Relaxed surfaces of CrInClO4 (P4/n)

Miller indices refer to the conventional cell with roughly a = 6.5 Å, c = 5.2 Å. A slab's termination, or an adsorbate's site, needn't be the most stable one. Unless it was free, the lattice is the bulk crystal's, which may come from another functional.

A (001) slab (6 Cl, 6 Cr, 6 In and 24 O atoms), relaxed in r2SCAN+rVV10:
42
Lattice="6.7672 0 0 0 6.7672 0 0 0 31.341" pbc="T T F"
Cl 5.075 5.075 6.878
In 5.075 5.075 9.189
O 5.389 0.405 9.599
O 4.762 2.979 9.599
O 0.405 4.762 9.599
O 2.979 5.389 9.599
Cr 5.075 1.692 10.545
Cr 1.692 5.075 10.545
O 3.747 1.382 11.475
O 6.404 2.001 11.475
O 2.001 3.747 11.475
O 1.382 6.404 11.475
In 1.692 1.692 11.841
Cl 5.075 5.075 12.046
Cl 1.692 1.692 14.223
In 5.075 5.075 14.455
O 5.391 0.402 14.71
O 4.76 2.982 14.71
O 0.402 4.76 14.71
O 2.982 5.391 14.71
Cr 5.075 1.692 15.67
Cr 1.692 5.075 15.67
O 3.785 1.376 16.631
O 6.366 2.008 16.631
O 2.008 3.785 16.631
O 1.376 6.366 16.631
In 1.692 1.692 16.886
Cl 5.075 5.075 17.118
Cl 1.692 1.692 19.295
In 5.075 5.075 19.5
O 5.385 0.363 19.866
O 4.766 3.02 19.866
O 0.363 4.766 19.866
O 3.02 5.385 19.866
Cr 5.075 1.692 20.796
Cr 1.692 5.075 20.796
O 3.788 1.379 21.742
O 6.362 2.005 21.742
O 2.005 3.788 21.742
O 1.379 6.362 21.742
In 1.692 1.692 22.152
Cl 1.692 1.692 24.463

A (001) slab (6 Cl, 6 Cr, 6 In and 24 O atoms), relaxed in r2SCAN+rVV10:
42
Lattice="6.7672 0 0 0 6.7672 0 0 0 27.4793" pbc="T T F"
Cl 1.692 1.692 7.045
O 5.382 0.369 7.698
O 4.768 3.015 7.698
O 0.369 4.768 7.698
O 3.015 5.382 7.698
In 5.075 5.075 8.013
Cr 5.075 1.692 8.641
Cr 1.692 5.075 8.641
In 1.692 1.692 9.418
O 3.807 1.378 9.613
O 6.344 2.006 9.613
O 2.006 3.807 9.613
O 1.378 6.344 9.613
Cl 5.075 5.075 10.428
Cl 1.692 1.692 12.029
O 5.434 0.4 12.797
O 4.717 2.984 12.797
O 0.4 4.717 12.797
O 2.984 5.434 12.797
In 5.075 5.075 12.965
Cr 5.075 1.692 13.74
Cr 1.692 5.075 13.74
In 1.692 1.692 14.514
O 3.784 1.333 14.682
O 6.367 2.05 14.682
O 2.05 3.784 14.682
O 1.333 6.367 14.682
Cl 5.075 5.075 15.45
Cl 1.692 1.692 17.052
O 5.39 0.423 17.866
O 4.761 2.96 17.866
O 0.423 4.761 17.866
O 2.96 5.39 17.866
In 5.075 5.075 18.061
Cr 5.075 1.692 18.839
Cr 1.692 5.075 18.839
In 1.692 1.692 19.467
O 3.752 1.385 19.781
O 6.399 1.999 19.781
O 1.999 3.752 19.781
O 1.385 6.399 19.781
Cl 5.075 5.075 20.435

A (001) slab (8 Cl, 8 Cr, 8 In and 32 O atoms), relaxed in r2SCAN+rVV10 with the first 24 atoms held:
56
Lattice="6.7672 0 0 0 6.7672 0 0 0 32.5027" pbc="T T F"
O 5.422 0.406 12.785
O 4.729 2.978 12.785
O 0.406 4.729 12.785
O 2.978 5.422 12.785
Cr 5.075 1.692 13.74
Cr 1.692 5.075 13.74
O 3.789 1.345 14.695
In 1.692 1.692 14.747
O 6.361 2.038 14.695
O 2.038 3.789 14.695
O 1.345 6.361 14.695
Cl 5.075 5.075 15.286
Cl 1.692 1.692 17.217
O 5.422 0.406 17.808
O 4.729 2.978 17.808
O 0.406 4.729 17.808
In 5.075 5.075 17.755
O 2.978 5.422 17.808
Cr 5.075 1.692 18.763
Cr 1.692 5.075 18.763
O 3.789 1.345 19.718
O 6.361 2.038 19.718
O 2.038 3.789 19.718
O 1.345 6.361 19.718
Cl 1.692 1.692 7.15
O 5.389 0.373 7.703
O 4.762 3.011 7.703
O 0.373 4.762 7.703
O 3.011 5.389 7.703
In 5.075 5.075 7.933
Cr 5.075 1.692 8.653
Cr 1.692 5.075 8.653
In 1.692 1.692 9.543
O 3.816 1.37 9.633
O 6.335 2.014 9.633
O 2.014 3.816 9.633
O 1.37 6.335 9.633
Cl 5.075 5.075 10.358
Cl 1.692 1.692 12.122
In 5.075 5.075 12.807
In 1.692 1.692 19.696
Cl 5.075 5.075 20.381
Cl 1.692 1.692 22.144
O 5.397 0.432 22.87
O 4.754 2.951 22.87
O 0.432 4.754 22.87
O 2.951 5.397 22.87
In 5.075 5.075 22.96
Cr 5.075 1.692 23.85
Cr 1.692 5.075 23.85
In 1.692 1.692 24.569
O 3.756 1.378 24.8
O 6.394 2.005 24.8
O 2.005 3.756 24.8
O 1.378 6.394 24.8
Cl 5.075 5.075 25.353
